Relaxed structures: V(110) on MgO(001) (rock salt structure)

The metal film is strained to fit the substrate, and the learned potential PET-MAD placed it. DFT then relaxed the substrate's upper half and the film's two nearest planes, with the rest of the film rigid.

The substrate's slab alone (20 Mg and 20 O atoms), relaxed in r2SCAN+rVV10:
40
Lattice="2.9665 2.9665 0 -8.8994 5.9329 0 0 0 26.2293" pbc="T T F"
Mg 0 0 5.54
O -1.483 1.483 5.5
O 1.483 1.483 5.5
Mg -2.966 2.966 5.54
Mg 0 2.966 5.54
O -4.45 4.45 5.5
O -1.483 4.45 5.5
Mg -5.933 5.933 5.54
Mg -2.966 5.933 5.54
O -4.45 7.416 5.5
O 0 0 7.622
Mg -1.483 1.483 7.622
Mg 1.483 1.483 7.622
O -2.966 2.967 7.622
O 0 2.967 7.622
Mg -4.45 4.45 7.622
Mg -1.483 4.45 7.622
O -5.933 5.933 7.622
O -2.967 5.933 7.622
Mg -4.45 7.416 7.622
Mg 0 0 9.72
O -1.483 1.483 9.72
O 1.483 1.483 9.72
Mg -2.966 2.967 9.72
Mg 0 2.967 9.72
O -4.45 4.45 9.72
O -1.483 4.45 9.72
Mg -5.933 5.933 9.72
Mg -2.967 5.933 9.72
O -4.45 7.416 9.72
O 0 0 11.841
Mg -1.483 1.483 11.801
Mg 1.483 1.483 11.801
O -2.967 2.967 11.841
O 0 2.967 11.841
Mg -4.45 4.45 11.801
Mg -1.483 4.45 11.801
O -5.933 5.933 11.841
O -2.967 5.933 11.841
Mg -4.45 7.416 11.801

The strained film alone (28 V atoms), relaxed in r2SCAN+rVV10:
28
Lattice="2.9665 2.9665 0 -8.8994 5.9329 0 0 0 26.2293" pbc="T T F"
V -0.896 0.936 14.305
V -3.014 3.055 14.305
V -0.472 3.479 14.305
V -5.133 5.174 14.305
V -2.591 5.598 14.305
V -7.252 7.293 14.305
V -4.71 7.717 14.305
V -1.956 1.996 16.279
V 0.586 2.42 16.279
V -4.075 4.115 16.279
V -1.533 4.539 16.279
V -6.194 6.234 16.279
V -3.651 6.657 16.279
V -5.77 8.776 16.279
V -0.897 0.937 18.347
V -3.016 3.056 18.347
V -0.473 3.48 18.347
V -5.135 5.175 18.347
V -2.592 5.599 18.347
V -7.254 7.294 18.347
V -4.711 7.718 18.347
V -1.957 1.997 20.451
V 0.586 2.421 20.451
V -4.076 4.116 20.451
V -1.533 4.54 20.451
V -6.194 6.235 20.451
V -3.652 6.658 20.451
V -5.771 8.777 20.451
